Relaxed surfaces of Bi2SbAs (R3m)

Miller indices refer to the conventional cell with roughly a = 4.3 Å, c = 22.5 Å. A slab's termination, or an adsorbate's site, needn't be the most stable one. Unless it was free, the lattice is the bulk crystal's, which may come from another functional.

A (0001) slab (2 As, 4 Bi and 2 Sb atoms), relaxed in r2SCAN+rVV10 with the first 4 atoms held:
8
Lattice="4.3052 0 0 -2.1526 3.7284 0 0 0 27.2651" pbc="T T F"
Bi 2.153 1.243 10.812
Sb 0 0 12.437
Bi 0 2.486 14.828
As 2.153 1.243 16.213
Bi 0 0 7.19
As 0 2.486 8.568
Bi 0 0 18.505
Sb 0 2.486 20.123

A (0001) slab (2 As, 4 Bi and 2 Sb atoms), relaxed in r2SCAN+rVV10 with the first 4 atoms held:
8
Lattice="4.3052 0 0 -2.1526 3.7284 0 0 0 27.4598" pbc="T T F"
Bi 2.153 1.243 11.247
As 0 0 12.631
Bi 0 2.486 14.828
Sb 2.153 1.243 16.453
Bi 0 0 7.176
Sb 0 2.486 8.786
Bi 0 0 18.961
As 0 2.486 20.331

A (10-14) slab (5 As, 10 Bi and 5 Sb atoms), relaxed in r2SCAN+rVV10 with the first 4 atoms held:
20
Lattice="4.3052 0 0 0 9.0802 0 0 0 27.222" pbc="T T F"
Bi 0 4.05 13.47
Bi 0 8.408 13.589
Sb 2.153 1.368 13.74
As 2.153 5.889 13.752
Sb 2.153 5.916 7.521
Bi 0 8.704 7.549
As 2.153 1.382 7.627
Bi 0 3.925 7.664
Bi 2.153 1.739 10.477
As 0 3.583 10.469
Bi 2.153 6.118 10.541
Sb 0 8.159 10.505
Sb 0 3.532 16.689
As 0 8.048 16.726
Bi 2.153 6.206 16.821
Bi 2.153 1.488 16.884
Bi 0 8.491 19.523
As 2.153 1.184 19.704
Bi 0 3.81 19.669
Sb 2.153 5.794 19.874

A (1 0 -1 10) slab (7 As, 14 Bi and 7 Sb atoms), relaxed in r2SCAN+rVV10 with the first 12 atoms held:
28
Lattice="4.3052 0 0 0 14.5669 0 0 0 26.8671" pbc="T T F"
As 2.153 1.762 11.139
Sb 0 9.057 11.12
Bi 0 14.546 11.672
Bi 2.153 7.15 11.858
As 0 4.943 13.084
Sb 2.153 12.238 13.065
Bi 2.153 3.161 13.617
Bi 0 10.331 13.803
Sb 0 0.853 15.009
As 2.153 8.124 15.029
Bi 0 6.342 15.562
Bi 2.153 13.512 15.747
Sb 0 2.78 7.35
As 2.153 10.218 7.44
Bi 0 8.574 8.07
Bi 2.153 1.047 8.333
Sb 2.153 5.943 9.168
As 0 13.209 9.231
Bi 2.153 11.528 9.897
Bi 0 4.116 10.004
Sb 2.153 3.928 16.798
As 0 11.186 16.76
Bi 2.153 9.473 17.435
Bi 0 2.078 17.663
As 2.153 14.228 18.686
Sb 0 7.196 18.816
Bi 0 12.561 19.223
Bi 2.153 5.33 19.411

A (10-17) slab (6 As, 12 Bi and 6 Sb atoms), relaxed in r2SCAN+rVV10 with the first 8 atoms held:
24
Lattice="4.3052 0 0 -2.1526 11.5508 0 0 0 28.1921" pbc="T T F"
Sb 0 9.016 12.135
Bi 2.153 7.011 12.542
As 0 4.629 13.379
Bi 2.153 2.782 13.604
Sb 0 0.273 14.588
Bi 0 9.819 14.994
As 2.153 7.437 15.832
Bi 0 5.59 16.057
Sb 0 3.39 7.374
Bi 2.153 1.475 7.967
As 2.153 10.49 8.648
Bi 0 8.793 9.074
Sb 2.153 6.174 9.702
Bi 0 4.235 10.223
As 2.153 1.756 10.803
Bi 2.153 11.531 11.264
Sb 2.153 3.019 16.908
Bi 0 1.072 17.575
As 0 10.178 18.042
Bi 2.153 8.379 18.442
Sb 0 5.935 19.332
Bi 2.153 4.013 19.715
As 0 1.319 20.466
Bi 0 11.107 20.698
